Relaxed surfaces of InPb5Cs6Br18 (P-1)

Miller indices refer to the conventional cell with roughly a = 11.6 Å, b = 14.1 Å, c = 16.4 Å, alpha = 71.3°, beta = 87.6°, gamma = 67.5°. A slab's termination, or an adsorbate's site, needn't be the most stable one. Unless it was free, the lattice is the bulk crystal's, which may come from another functional.

A (210) slab (72 Br, 24 Cs, 4 In and 20 Pb atoms), relaxed in r2SCAN+rVV10 with the first 32 atoms held:
120
Lattice="16.4362 0 0 7.8991 24.6944 0 0 0 28.5024" pbc="T T F"
Cs 4.37 8.66 13.391
Cs 12.468 16.865 13.462
Cs 12.763 0.411 13.593
Cs 8.326 12.584 13.721
Cs 16.342 20.855 13.729
Br 16.42 0.455 13.764
Cs 16.59 4.302 13.857
Br 5.43 4.942 13.936
Br 8.976 1.436 13.977
Br 17.107 9.665 13.972
Br 16.034 16.979 14.011
Br 8.78 17.888 13.996
Br 12.467 20.452 14.032
Br 21.649 21.361 14.017
Br 12.677 3.981 14.056
Br 7.918 8.704 14.092
Br 4.372 12.21 14.051
Cs 13.195 9.344 14.171
Cs 5.022 1.061 14.307
Br 13.364 13.191 14.264
Cs 21.342 17.486 14.299
Cs 17.021 13.235 14.435
Cs 8.978 4.985 14.637
Cs 8.779 21.476 14.566
Br 15.28 6.709 16.213
Br 7.022 14.852 16.227
Br 18.574 19.465 16.196
Br 15.066 23.148 16.211
Br 2.577 3.172 16.334
Br 11.154 7.294 16.419
Br 10.736 11.519 16.362
Br 19.227 15.383 16.39
Br 17.257 16.626 8.144
Br 20.601 13.498 8.187
Br 12.331 21.896 8.185
Br 1.066 0.553 8.608
Cs 8.785 21.563 8.812
Cs 16.991 13.104 8.91
Cs 20.635 16.863 9.213
Cs 4.536 0.54 9.271
In 12.383 12.79 10.401
Br 6.168 7.079 10.611
Br 19.05 10.567 10.58
Br 10.719 18.914 10.552
Br 6.552 19.261 10.569
Br 11.232 2.222 10.696
Br 22.819 23.52 10.745
Br 6.83 2.813 10.827
Br 14.812 19.347 10.791
Br 15.253 2.682 10.936
Br 6.815 10.98 10.894
Pb 4.475 12.848 10.894
Br 14.564 15.006 10.921
Pb 16.638 16.986 10.858
Pb 12.601 21.187 10.898
Br 14.858 11.015 11.101
In 0.515 0.621 11.156
Pb 8.828 0.679 11.29
Pb 12.772 4.643 11.328
Pb 4.61 4.82 11.258
Pb 8.65 8.761 11.347
Pb 16.743 8.817 11.306
Pb 8.586 17.008 11.323
Pb 20.823 21.215 11.358
Br 18.693 14.829 11.625
Br 10.231 23.235 11.629
Br 10.334 14.729 11.677
Br 2.599 2.311 11.769
Br 2.193 6.419 11.789
Br 10.578 6.439 11.792
Br 6.248 15.212 11.807
Br 19.08 18.939 11.809
Br 18.468 22.96 11.81
Br 14.382 23.496 11.829
Br 10.775 10.667 11.919
Br 14.661 6.855 12.091
Br 11.048 23.531 16.342
Br 2.829 7.28 16.484
Br 11.12 15.236 16.515
Br 19.059 23.525 16.471
Pb 4.611 13.086 16.686
Pb 16.865 17.175 16.664
Pb 12.738 21.263 16.698
In 12.895 13.185 16.821
In 0.807 0.684 16.853
Pb 13.057 4.925 16.99
Pb 17.026 9.089 17.009
Br 14.652 11.073 17.003
Pb 8.897 0.747 17.072
Br 14.899 2.7 17.14
Pb 4.728 4.945 17.06
Pb 8.896 9.115 17.054
Pb 8.691 17.214 17.159
Pb 21.004 21.266 17.19
Br 23.101 23.186 17.233
Br 6.799 2.861 17.269
Br 6.379 18.896 17.321
Br 10.799 3.013 17.358
Br 14.944 14.859 17.377
Br 7.076 6.907 17.514
Br 6.493 10.902 17.517
Br 18.803 11.379 17.615
Br 10.555 19.497 17.589
Br 14.754 19.054 17.652
Cs 17.066 4.991 18.92
Cs 17.046 21.56 18.864
Cs 8.908 13.081 19.005
Cs 12.824 0.512 19.2
Cs 4.271 8.744 19.389
Cs 13.089 9 19.35
Br 12.44 12.992 19.423
Cs 12.505 16.801 19.357
Cs 9.332 5.254 19.643
Br 4.109 5.175 19.832
Br 13.117 5.403 19.846
Br 16.883 8.439 19.797
Br 9.206 0.294 19.861
Br 9.518 9.118 19.858
Br 8.96 16.477 19.884
Br 20.395 21.658 19.918

A (210) slab (72 Br, 24 Cs, 4 In and 20 Pb atoms), relaxed in r2SCAN+rVV10 with the first 60 atoms held:
120
Lattice="16.4362 0 0 7.8991 24.6944 0 0 0 26.3136" pbc="T T F"
Cs 4.37 8.66 11.132
Cs 12.468 16.865 11.203
Cs 12.763 0.411 11.334
Br 16.42 0.455 11.504
Cs 8.326 12.584 11.461
Cs 16.342 20.855 11.47
Cs 16.59 4.302 11.597
Br 8.976 1.436 11.717
Br 5.43 4.942 11.677
Br 17.107 9.665 11.712
Br 8.78 17.888 11.736
Br 12.677 3.981 11.797
Br 7.918 8.704 11.832
Br 4.372 12.21 11.792
Br 16.034 16.979 11.751
Br 12.467 20.452 11.773
Br 21.649 21.361 11.758
Cs 13.195 9.344 11.912
Cs 5.022 1.061 12.048
Br 13.364 13.191 12.005
Cs 21.342 17.486 12.039
Cs 17.021 13.235 12.176
Cs 8.779 21.476 12.307
Cs 8.978 4.985 12.377
Br 18.574 19.465 13.936
Br 15.28 6.709 13.954
Br 7.022 14.852 13.968
Br 15.066 23.148 13.951
Br 2.577 3.172 14.074
Br 10.736 11.519 14.102
Br 19.227 15.383 14.131
Br 2.889 7.326 14.226
Br 11.154 7.294 14.159
Br 11.233 15.298 14.337
Br 10.978 23.591 14.312
Br 19.126 23.58 14.297
In 0.708 0.779 14.628
Pb 8.926 0.779 14.628
Pb 12.98 4.913 14.635
Pb 4.768 4.971 14.58
Pb 17.002 9.06 14.609
Pb 4.658 13.126 14.628
In 12.876 13.126 14.628
Pb 8.75 17.193 14.646
Pb 16.892 17.202 14.592
Pb 12.772 21.339 14.62
Pb 8.86 9.051 14.664
Pb 20.983 21.281 14.676
Br 14.774 2.661 14.944
Br 14.519 10.955 14.919
Br 6.625 2.673 14.959
Br 6.427 18.926 15.029
Br 6.525 10.869 15.125
Br 14.597 18.959 15.096
Br 15.015 14.733 15.153
Br 23.175 23.08 15.181
Br 10.685 3.105 15.304
Br 7.178 6.787 15.319
Br 18.73 11.4 15.288
Br 10.472 19.543 15.302
Br 23.031 23.616 7.919
In 12.528 12.838 8.178
Br 6.187 6.93 8.37
Br 11.039 2.339 8.533
Br 19.032 10.703 8.51
Br 10.817 18.798 8.477
Br 2.381 2.07 8.629
Br 15.09 2.616 8.734
Br 14.738 19.241 8.707
Br 6.612 2.617 8.841
Br 6.639 10.931 8.779
Br 14.679 14.972 8.804
Br 6.45 19.123 8.827
Pb 4.572 4.747 8.939
In 0.419 0.464 8.983
Pb 8.704 0.591 9.008
Pb 12.77 4.645 9.04
Pb 16.733 8.897 8.984
Br 14.771 10.944 9.012
Pb 4.423 12.94 9.042
Pb 16.68 16.919 8.983
Pb 8.558 16.979 9.011
Pb 12.506 21.129 8.999
Pb 20.841 21.099 9.033
Pb 8.673 8.773 9.074
Br 10.113 23.074 9.326
Br 10.352 14.723 9.434
Br 2.202 6.402 9.56
Br 10.724 10.663 9.638
Br 18.492 22.999 9.564
Br 10.641 6.581 9.66
Br 18.859 15.053 9.746
Br 19.007 19.079 9.705
Br 14.701 6.832 9.813
Br 6.382 15.085 9.816
Br 14.397 23.364 9.784
Cs 16.809 21.361 16.744
Cs 17.041 4.792 16.795
Cs 8.738 13.112 16.812
Cs 12.81 0.47 17.053
Cs 4.337 8.708 17.103
Cs 4.616 0.896 17.151
Cs 13.042 8.879 17.201
Br 12.394 13.063 17.238
Cs 12.512 16.954 17.154
Cs 20.911 17.322 17.34
Cs 9.28 22.12 17.423
Br 8.937 0.223 17.479
Br 4.205 4.957 17.452
Br 16.93 8.447 17.472
Br 9.479 9.186 17.541
Br 4.742 13.74 17.518
Cs 17.508 13.752 17.492
Br 8.773 16.625 17.515
Br 17.344 17.324 17.525
Br 20.375 21.185 17.519
Br 12.953 21.957 17.495
Br 1.078 0.993 17.617
Br 13.144 5.367 17.556
Cs 9.509 5.499 17.572

A (001) slab (36 Br, 12 Cs, 2 In and 10 Pb atoms), relaxed in r2SCAN+rVV10 with the first 26 atoms held:
60
Lattice="11.514 0 0 5.3751 13.0587 0 0 0 31.6997" pbc="T T F"
Br 1.475 0.464 12.519
Cs 9.915 6.578 13.095
Br 11.79 12.973 13.232
Cs 4.046 6.466 13.317
Br 9.62 2.706 13.408
Br 13.009 8.962 13.943
Pb 12.501 2.861 14.138
Pb 6.738 2.765 14.219
Br 5.916 9.687 14.39
Br 3.867 2.924 14.989
Cs 14.902 12.199 14.978
Br 7.089 5.555 15.201
Cs 8.823 12.109 15.231
Br 12.054 5.33 15.773
Br 9.641 8.777 16.355
Br 12.017 1.256 16.499
Pb 6.768 8.088 16.772
Pb 12.525 8.088 16.772
Br 7.658 1.862 17.046
Br 3.895 7.4 17.19
Br 12.996 10.847 17.771
Cs 4.714 4.068 18.314
Br 6.447 10.622 18.344
Br 4.294 0.194 18.556
Cs 10.148 3.978 18.567
Br 7.62 6.49 19.155
Br 11.974 3.146 8.091
Br 3.421 5.292 8.504
Cs 9.27 9.249 8.522
Br 6.917 11.827 8.864
In 6.397 5.452 9.001
In 12.387 5.422 9.246
Br 11.528 12.325 9.171
Br 12.574 8.039 9.367
Br 9.729 5.668 9.546
Cs 3.475 1.691 9.83
Cs 9.061 1.75 9.976
Br 6.368 7.776 10.617
Br 15.039 11.573 11.331
Br 6.135 3.779 11.419
Pb 6.385 10.727 11.434
Pb 12.206 10.722 11.441
Br 12.891 4.751 11.719
Br 9.318 10.061 12.035
Pb 1.412 0.285 19.443
Pb 7.09 0.22 19.52
Br 10.03 0.42 19.643
Br 12.06 7.204 19.83
Br 1.711 3.304 20.341
Cs 9.582 9.948 20.266
Cs 15.38 9.708 20.524
Br 6.941 2.775 21.009
Br 4.218 6.182 21.323
Pb 12.831 5.541 21.922
Pb 7.086 5.872 21.881
Br 12.588 11.57 21.943
Br 6.719 12.354 22.059
Br 10.057 4.75 22.334
Br 7.214 8.544 22.557
Cs 9.64 1.12 22.976

A (011) slab (36 Br, 12 Cs, 2 In and 10 Pb atoms), relaxed in r2SCAN+rVV10 with the first 30 atoms held:
60
Lattice="11.514 0 0 4.701 17.3029 0 0 0 25.8544" pbc="T T F"
Br 5.635 6.196 11.347
Br 0.276 0.314 11.538
Cs 8.747 2.406 11.52
Cs 3.102 2.655 11.522
Cs 2.507 8.086 11.527
Br 4.574 11.109 11.519
Cs 8.642 8.366 11.575
Cs 8.036 13.9 11.616
Cs 14.116 14.167 11.584
Br 9.943 17.004 11.59
Br 10.829 5.444 11.661
Br 11.148 11.992 11.696
Br 6.196 2.951 14.035
Br 2.482 5.104 14.089
Br 11.614 8.736 14.144
Br 7.911 10.881 14.093
Br 5.508 14.486 14.128
Br 13.297 16.651 14.073
Pb 5.342 5.784 14.446
Pb 5.712 0.027 14.506
Pb 11.469 0.027 14.506
Pb 11.109 5.806 14.52
Pb 5.016 11.552 14.491
Pb 10.783 11.573 14.566
Br 2.828 0.707 14.938
Br 10.617 2.872 14.883
Br 8.214 6.477 14.919
Br 4.512 8.622 14.867
Br 13.643 12.254 14.923
Br 9.929 14.407 14.976
Br 7.727 6.248 7.964
Br 4.567 8.325 8.369
Br 2.828 0.673 8.477
In 11.038 5.678 8.537
Br 13.689 12.227 8.502
Br 9.866 14.464 8.51
Br 10.835 2.721 8.581
Br 2.861 5.089 8.668
Pb 5.064 11.408 8.74
Pb 4.708 17.264 8.707
In 5.358 5.766 8.794
Pb 10.903 11.549 8.849
Pb 10.379 17.225 8.76
Br 6.004 3.134 9.16
Br 5.423 14.249 9.232
Br 11.38 8.764 9.278
Br 7.913 11.02 9.383
Br 13.275 16.779 9.357
Cs 2.119 3.293 17.193
Cs 8.012 3.356 17.154
Cs 13.426 9.037 17.208
Cs 7.724 9.074 17.189
Cs 13.016 14.844 17.192
Cs 7.293 14.884 17.217
Br 5.083 5.495 17.316
Br 5.99 0.302 17.437
Br 5.307 11.77 17.4
Br 15.936 17.08 17.439
Br 11.311 6.032 17.548
Br 10.603 11.301 17.525

A (014) slab (108 Br, 36 Cs, 6 In and 30 Pb atoms), relaxed in r2SCAN+rVV10 with the first 62 atoms held:
180
Lattice="11.514 0 0 -2.2018 49.3439 0 0 0 28.5278" pbc="T T F"
Br 3.926 38.74 12.128
Br -0.079 23.243 12.295
Br -0.778 39.577 12.343
Br 5.773 2.032 12.447
Br 5.241 10.214 12.448
Br 4.977 18.268 12.438
Br 10.617 14.785 12.505
Br 4.69 26.694 12.516
Br 9.887 31.209 12.506
Br 3.81 42.969 12.488
Br 0.845 6.521 12.566
Br 9.165 47.747 12.57
Br 4.351 34.984 12.663
Br 8.995 4.463 13.475
Br 8.182 20.863 13.483
Br 7.206 37.364 13.666
Cs 8.816 0.576 13.949
Cs 8.089 16.984 13.853
Cs 7.479 33.528 13.881
Cs 1.344 33.297 14.048
Cs 2.947 0.399 14.124
Br 2.828 13.303 14.084
Cs 2.01 16.819 14.065
Br 2.075 29.739 14.069
Br 1.365 46.196 14.065
Pb -0.451 20.78 14.225
Pb -0.797 28.916 14.229
Pb 0.361 4.256 14.303
Pb 6.124 4.372 14.257
Pb -0.045 12.518 14.264
Pb 5.712 12.518 14.264
Pb 5.301 20.663 14.271
Pb 4.97 28.984 14.266
In -1.146 37.19 14.264
In 4.611 37.19 14.264
Pb 4.252 45.396 14.262
Pb -1.495 45.464 14.299
Br 8.596 11.733 14.444
Cs 8.477 24.637 14.403
Cs 9.415 8.217 14.463
Br 7.858 28.184 14.463
Cs 7.878 41.083 14.48
Br 7.147 44.641 14.459
Cs 2.608 24.46 14.579
Cs 1.743 40.852 14.647
Cs 3.335 8.052 14.675
Br 2.016 37.016 14.861
Br 3.242 4.173 15.045
Br 2.429 20.573 15.052
Br 4.871 39.396 15.865
Br 0.807 10.251 16.023
Br 10.579 18.514 15.962
Br 0.057 26.633 15.958
Br 5.412 31.41 16.039
Br -0.664 43.171 16.022
Br 4.532 47.686 16.012
Br 6.447 6.768 16.09
Br 6.183 14.822 16.079
Br 5.652 23.004 16.081
Br -0.011 1.793 16.233
Br -1.514 34.802 16.184
Br 5.296 35.64 16.4
Br 5.601 2.686 8.493
Br -1.576 38.727 8.547
Br 4.839 19.217 8.581
Br 4.933 27.801 8.648
Br 5.939 11.143 8.667
Br -0.837 22.531 8.669
Br 4.164 35.826 8.708
Br 4.57 43.814 8.704
Br -0.101 5.556 8.78
Br -0.283 13.634 8.791
Br -1.033 30.072 8.819
Br -1.68 46.516 8.882
Br 1.368 25.576 9.075
Br 2.883 8.472 9.362
Br 1.461 41.355 9.405
In 4.705 25.313 9.769
Cs 8.234 4.554 10.034
Pb -0.354 16.122 10.046
Pb 5.427 16.856 10.005
Cs 7.553 21.127 9.99
Pb -1.153 32.599 10.048
Pb -1.386 41.077 10.042
Pb 6.186 0.431 10.081
Pb 5.712 8.72 10.063
Pb 4.625 33.459 10.144
Br 7.459 33.797 10.074
Cs 7.065 37.408 10.144
Pb 4.289 41.476 10.142
Pb -1.781 49.023 10.096
Br 9.004 0.984 10.219
Pb 0.094 7.979 10.173
Br 8.227 17.478 10.159
Cs 2.182 20.954 10.233
In -0.743 24.658 10.19
Cs 2.929 4.274 10.271
Br 8.188 24.89 10.288
Cs 1.245 37.24 10.263
Cs 2.944 12.371 10.377
Cs 1.585 45.246 10.407
Br 2.464 15.982 10.524
Cs 2.109 28.988 10.453
Br 1.708 32.623 10.5
Br 1.047 48.903 10.595
Cs 8.688 12.028 10.744
Cs 7.752 28.616 10.667
Br 8.671 8.244 10.808
Cs 7.234 44.932 10.78
Br 7.205 41.126 10.903
Br 6.138 14.339 11.919
Br -0.658 26.88 11.875
Br 4.667 47.224 11.899
Br 5.368 6.215 11.955
Br -0.119 18.824 11.978
Br 5.311 30.951 12.009
Br -1.058 35.118 11.977
Br 0.636 2.263 12.131
Br 0.301 10.503 12.096
Br 4.762 22.554 12.138
Br -1.16 43.574 12.149
Br 6.662 2.482 16.39
Br -0.391 14.533 16.432
Br -0.725 22.773 16.397
Br -1.132 30.806 16.378
Br 0.029 6.212 16.549
Br 3.911 43.429 16.518
Br 5.286 10.697 16.609
Br 6.056 18.82 16.573
Br 4.555 27.156 16.629
Br -1.234 39.262 16.551
Br -1.634 47.5 16.652
Br 2.017 33.254 17.625
Br 2.754 16.792 17.72
Cs 1.989 29.447 17.748
Cs 2.736 13.007 17.783
Br 8.175 25.477 17.933
Cs 1.47 45.764 17.86
Br 8.961 9.054 18.004
Br 7.514 41.757 18.028
Cs 7.638 29.134 18.121
Cs 7.114 45.392 18.075
Br 3.236 0.146 18.24
Cs 8.48 12.665 18.151
In 0.653 0.377 18.338
Cs 9.242 4.082 18.295
Cs 8.495 20.762 18.257
Br 2.42 24.052 18.309
Cs 7.977 37.14 18.264
Br 3.197 7.558 18.369
Pb -0.184 17.057 18.354
Pb 5.238 24.605 18.447
Pb -0.51 25.357 18.432
Pb 4.933 32.904 18.386
Cs 2.158 36.972 18.383
Pb 4.597 40.921 18.384
Cs 3.871 3.909 18.538
Pb 5.997 8.18 18.523
Pb 0.264 8.914 18.482
Pb 5.712 16.316 18.465
Cs 3.19 20.482 18.494
Pb -0.905 33.302 18.486
Br 1.764 40.583 18.454
Pb -1.139 41.781 18.48
In 4.517 49.067 18.758
Br 7.761 33.024 19.123
Br 8.541 16.563 19.166
Br 7.854 48.804 19.452
Br -0.611 27.864 19.646
Br 0.193 11.402 19.736
Br 0.011 19.48 19.748
Br -1.258 44.308 19.709
Br 4.652 30.565 19.824
Br 5.058 38.554 19.82
Br 0.748 2.504 19.859
Br 6.585 5.819 19.947
Br 5.485 13.893 19.861
Br 4.289 46.579 19.88
Br 5.824 22.35 20.035
Br -0.715 35.653 19.981

A (01-2) slab (72 Br, 24 Cs, 4 In and 20 Pb atoms), relaxed in r2SCAN+rVV10 with the first 34 atoms held:
120
Lattice="11.514 0 0 0.0899 35.1209 0 0 0 27.8683" pbc="T T F"
Br 0.366 20.527 11.906
Br 0.398 8.663 12.049
Br 0.35 32.425 12.021
Br 6.266 26.28 12.064
Br 2.595 0.295 12.163
Br 2.893 5.435 12.306
Br 2.946 12.139 12.296
Br 2.918 17.127 12.294
Br 2.897 23.875 12.257
Br 2.929 28.853 12.297
Cs 8.736 32.242 13.911
Cs 8.8 8.74 13.958
Cs 8.837 20.542 13.998
Br 10.829 0.393 14.226
Cs 3.365 8.771 14.225
Cs 3.192 20.54 14.248
Cs 3.357 32.194 14.191
Br 10.854 23.76 14.34
Br 6.31 11.31 14.388
Br 10.74 28.902 14.442
Br 10.693 5.378 14.459
Br 6.272 6.227 14.539
Br 10.707 17.178 14.459
Br 6.286 18.026 14.54
Br 10.669 12.095 14.611
Br 6.328 29.624 14.557
Br 6.215 34.766 14.659
Cs 2.273 2.865 14.751
Cs 2.099 14.634 14.774
Br 6.15 23.012 14.773
Cs 2.198 26.331 14.807
Cs 8.142 2.863 15
Cs 8.179 14.665 15.041
Cs 8.333 26.284 15.088
Br 5.477 0.014 8.519
Br 5.599 12.431 8.525
Br 5.564 5.169 8.598
Br 0.664 23.149 8.573
Br 0.32 5.493 8.664
Cs 10.146 8.711 8.692
Br 5.175 17.352 8.671
Br 0.647 17.726 8.665
Cs 9.693 20.453 8.695
Br 5.412 28.993 8.663
Br 0.8 29.527 8.693
Br 0.321 11.936 8.758
Br 5.302 23.789 8.759
Cs 8.123 32.525 8.758
Br 0.48 34.964 8.948
Cs 3.069 20.448 9.115
Cs 8.22 26.393 9.104
Cs 8.468 3.085 9.212
Cs 8.621 14.306 9.169
Cs 2.996 32.398 9.217
Cs 2.856 26.431 9.407
Cs 2.968 2.864 9.461
Cs 2.87 14.575 9.461
Br 8.702 17.843 10.829
Br 8.669 23.07 10.836
Br 8.719 29.659 10.805
Br 4.962 8.825 10.877
Br 8.667 6.392 10.995
Br 8.693 11.073 11.006
Pb 5.734 11.575 11.23
Br 11.186 26.462 11.2
Br 8.958 34.912 11.232
Pb 5.72 5.954 11.311
Pb 5.795 17.42 11.431
Pb 11.569 23.5 11.442
Pb 0.099 29.374 11.445
Br 5.727 32.127 11.44
In 5.721 0.163 11.509
Br 11.283 2.714 11.458
Pb 0.099 5.772 11.523
Pb 0.086 17.51 11.487
Br 5.625 20.474 11.539
Pb 5.771 23.44 11.528
Pb 5.808 29.23 11.525
In 0.01 0.017 11.558
Pb 0.118 11.637 11.609
Br 11.238 14.615 11.611
Br 6.102 3.072 11.93
Br 6.25 14.593 11.893
Br 11.382 32.209 16.252
Br 2.718 29.419 16.446
Br 2.654 6.039 16.461
Br 2.633 11.512 16.476
Br 2.787 34.877 16.484
Br 11.134 8.733 16.618
Br 5.077 14.891 16.837
Br 2.613 18.049 16.788
Br 2.867 23.225 16.848
Br 5.162 2.914 16.932
Br 10.907 20.397 16.869
Pb 5.606 11.63 17.1
Pb 11.425 35.04 17.068
Pb 11.262 5.815 17.186
Pb 5.576 5.874 17.228
Pb 11.119 17.461 17.225
Pb 5.6 17.604 17.226
In 5.529 23.475 17.231
Br 5.114 26.069 17.174
Pb 11.317 29.378 17.168
Pb 11.259 11.589 17.302
In 11.018 23.542 17.336
Pb 5.621 29.358 17.289
Pb 5.58 0.013 17.359
Br 11.503 2.841 17.438
Br 11.388 26.442 17.444
Br 5.779 8.848 17.474
Br 0.068 14.591 17.643
Br 5.645 32.118 17.596
Br 8.466 0.257 17.691
Br 8.399 5.357 17.801
Br 8.378 12.199 17.824
Br 8.444 28.95 17.808
Br 8.338 16.965 17.961
Br 7.978 23.854 18.061
Br 5.492 21.03 18.23
Cs 2.062 20.704 19.136

A (101) slab (72 Br, 24 Cs, 4 In and 20 Pb atoms), relaxed in r2SCAN+rVV10 with the first 55 atoms held:
120
Lattice="14.1216 0 0 0.8604 19.6586 0 0 0 32.5591" pbc="T T F"
Br 13.515 1.543 12.539
Cs 12.57 17.871 13.45
Cs 7.35 4.847 13.473
Cs 3.009 11.269 13.509
Br 5.135 18.511 13.923
Br 13.878 5.421 14.037
Br 5.196 7.786 14.03
Pb 12.298 13.13 14.039
Pb 3.021 16.39 13.987
Pb 7.004 0.018 14.052
Pb 11.848 3.305 14.118
Pb 2.57 6.565 14.066
In 7.434 9.847 14.052
Br 9.673 11.909 14.074
Br 0.991 14.274 14.068
Br 9.734 1.184 14.181
Cs 11.859 8.426 14.596
Cs 7.519 14.847 14.632
Cs 2.298 1.823 14.655
Br 1.353 18.152 15.566
Br 6.012 2.321 15.7
Br 1.489 8.83 15.702
Br 11.21 15.384 15.687
Br 5.757 11.698 15.864
Br 10.105 5.168 15.968
Br 13.087 2.281 16.622
Br 3.067 5.103 16.636
Br 12.752 11.672 16.625
Br 4.176 15.439 16.591
Br 8.325 18.207 16.62
Br 8.659 8.547 16.735
Cs 4.902 8.356 17.625
Cs 14.556 14.963 17.598
Cs 9.394 1.79 17.762
Br 2.767 1.252 18.23
Br 12.126 7.689 18.17
Pb 14.415 9.836 18.247
Br 12.276 18.421 18.223
Pb 0.869 19.649 18.244
Pb 4.836 3.318 18.259
Br 7.125 5.465 18.336
In 9.626 6.577 18.253
Br 2.362 11.902 18.275
Pb 5.121 13.163 18.262
Br 7.835 14.391 18.283
Pb 10.056 16.406 18.253
Cs 9.857 11.364 18.744
Cs 0.227 4.797 18.881
Cs 5.556 17.849 18.908
Br 10.592 4.607 19.771
Br 6.499 1.482 19.881
Br 2.063 8.051 19.87
Br 6.164 10.873 19.884
Br 11.786 14.606 19.886
Br 1.814 17.373 19.915
Br 8.338 8.821 8.327
Br 12.992 11.936 8.38
Br 8.348 18.532 8.429
Br 3.201 5.563 8.505
Br 4.113 14.97 8.53
Br 12.59 2.459 8.58
Br 7.69 14.093 9.368
Pb 9.629 6.723 9.619
Pb 4.587 3.471 9.708
Pb 14.444 9.933 9.677
Br 3.24 11.552 9.743
Pb 9.81 16.53 9.703
Br 2.398 1.433 9.817
Br 7.194 4.975 9.783
Pb 13.835 0.358 9.913
Cs 9.318 1.681 9.924
Br 12.126 18.275 9.898
Br 12.339 8.053 9.979
In 5.295 13.252 10.046
Cs 5.28 8.072 10.166
Cs 0.807 14.35 10.232
Cs 10.058 11.286 10.41
Cs 5.372 18.016 10.36
Cs 0.244 4.927 10.493
Br 6.442 11.288 11.43
Br 1.803 17.535 11.513
Br 6.233 1.52 11.635
Br 1.978 8.115 11.621
Br 11.599 14.637 11.579
Br 10.698 4.497 11.684
Br 8.944 7.938 12.047
Br 13.645 11.038 12.171
Br 8.782 17.316 12.208
Br 3.726 4.353 12.262
Br 4.766 14.49 12.297
Br 9 8.067 20.408
Br 13.33 1.555 20.463
Br 3.726 4.566 20.6
Br 13.195 10.977 20.624
Br 8.937 17.66 20.614
Br 4.443 14.664 20.721
Cs 12.476 18.187 21.848
Cs 7.491 4.891 21.914
Cs 2.723 11.434 21.865
Br 9.581 1.669 22.15
Cs 12.15 7.788 22.099
Br 9.536 11.948 22.209
Cs 2.32 1.723 22.33
Br 14.293 4.948 22.429
Br 5.233 7.94 22.406
Pb 7.189 10.07 22.445
Br 5.278 18.316 22.418
Pb 7.018 0.411 22.504
Pb 2.456 6.8 22.488
Pb 12.126 13.432 22.486
Br 0.733 14.509 22.5
Cs 7.535 14.912 22.478
Pb 2.772 16.656 22.546
In 11.922 3.117 23.609
Br 5.621 2.465 23.741
Br 1.065 8.87 23.73
Br 10.869 15.575 23.738
Br 5.719 11.979 23.775
Br 1.3 18.678 23.776
Br 10.369 5.373 23.93

A (11-1) slab (72 Br, 24 Cs, 4 In and 20 Pb atoms), relaxed in r2SCAN+rVV10 with the first 54 atoms held:
120
Lattice="14.4297 0 0 -0.3053 20.4487 0 0 0 31.9549" pbc="T T F"
Br 3.508 14.631 12.549
Br 13.131 0.993 12.783
Br 4.186 4.923 12.836
Br 13.694 11.727 12.848
Br 8.786 18.532 12.825
Br 8.225 7.85 12.865
Br 9.434 11.816 13.692
Br 0.04 4.95 13.759
Br 4.616 18.745 13.867
Cs 7.55 4.512 14.082
Cs 2.592 11.497 14.205
Cs 12.148 18.172 14.153
Pb 12.045 3.288 14.334
Pb 2.336 6.75 14.322
Pb 7.057 10.211 14.309
Pb 11.834 13.568 14.319
In 2.183 16.974 14.322
Pb 6.962 20.38 14.324
Cs 2.08 2.002 14.439
Cs 6.648 15.776 14.49
Cs 11.552 8.987 14.562
Br 14.181 15.203 14.777
Br 4.632 8.55 14.884
Br 9.668 1.683 14.951
Br 5.407 1.773 15.796
Br 10.877 5.649 15.778
Br 0.486 8.576 15.807
Br 10.01 15.416 15.818
Br 5.971 12.507 15.86
Br 0.859 19.317 16.094
Br 8.303 9.15 16.697
Br 13.454 2.01 16.847
Br 2.921 5.131 16.779
Br 12.507 12.011 16.79
Br 3.532 15.699 16.788
Br 7.617 18.825 16.8
Br 7.069 4.984 17.7
Br 2.316 11.849 17.847
Br 11.924 18.869 17.796
Cs 4.209 19.077 17.979
Cs 14.006 5.468 18.132
Cs 9.159 12.359 18.098
Pb 9.511 6.714 18.199
Pb 4.753 3.288 18.254
Pb -0.113 10.144 18.274
Pb 4.692 13.575 18.348
Pb 9.45 17 18.294
In -0.266 20.369 18.274
Cs 5.045 7.929 18.449
Cs 0.197 14.82 18.415
Cs 9.994 1.212 18.569
Br 11.887 8.44 18.701
Br 2.28 1.42 18.752
Br 7.134 15.304 18.847
Br 5.783 12.386 8.425
Br 3.267 15.405 8.85
Br 12.808 2.269 8.947
Br 3.186 5.681 8.967
Br 8.263 9.113 9.034
Br 7.662 19.122 8.993
Br 12.551 12.331 9.127
Br 11.666 18.702 10.13
Br 7.132 5.187 10.171
Cs 9.023 12.432 10.18
Pb 14.256 0.238 10.256
Pb 4.593 3.696 10.312
Cs 14.287 5.265 10.284
Cs 4.912 8.602 10.297
Br 2.417 11.85 10.277
In 4.531 13.625 10.276
Pb 9.184 17.212 10.316
Pb 9.416 7.033 10.41
Pb 14.126 10.41 10.367
Cs 4.416 18.443 10.388
Cs 9.835 1.257 10.677
Br 2.083 2.075 10.833
Cs 0.171 14.917 10.797
Br 6.714 15.338 10.833
Br 12.077 8.381 11.002
Br 0.943 18.365 11.877
Br 6.463 1.516 11.969
Br 10.792 4.459 12.046
Br 1.648 8.332 11.961
Br 5.754 11.69 12.044
Br 11.103 15.177 11.966
Br 0.812 18.212 19.696
Br 6.549 1.343 19.842
Br 1.662 8.122 19.788
Br 6.02 11.143 19.834
Br 11.242 15.032 19.808
Br 10.852 4.601 19.936
Br 13.375 0.948 20.49
Br 4.157 4.873 20.683
Br 8.391 7.87 20.732
Br 13.566 11.745 20.683
Br 3.35 14.847 20.724
Br 8.61 18.505 20.69
Br 0.271 4.727 21.574
Cs 7.538 4.511 21.669
Br 9.497 11.847 21.711
Br 4.376 18.884 21.683
Cs 2.56 11.415 21.814
Cs 11.959 18.274 21.946
Cs 11.707 8.94 22.108
Cs 2.556 1.772 22.246
In 12.21 3.257 22.238
Pb 1.926 17.333 22.236
Br 9.645 1.57 22.305
Pb 2.19 6.867 22.274
Pb 11.656 13.8 22.325
Cs 6.668 15.666 22.297
Pb 7.153 0.135 22.353
Br 4.691 8.479 22.426
Pb 6.951 10.355 22.353
Br 14.153 15.39 22.425
Br 0.531 8.767 23.539
Br 5.581 12.467 23.568
Br 10.038 15.696 23.602
Br 0.578 19.352 23.628
Br 5.788 2.165 23.741
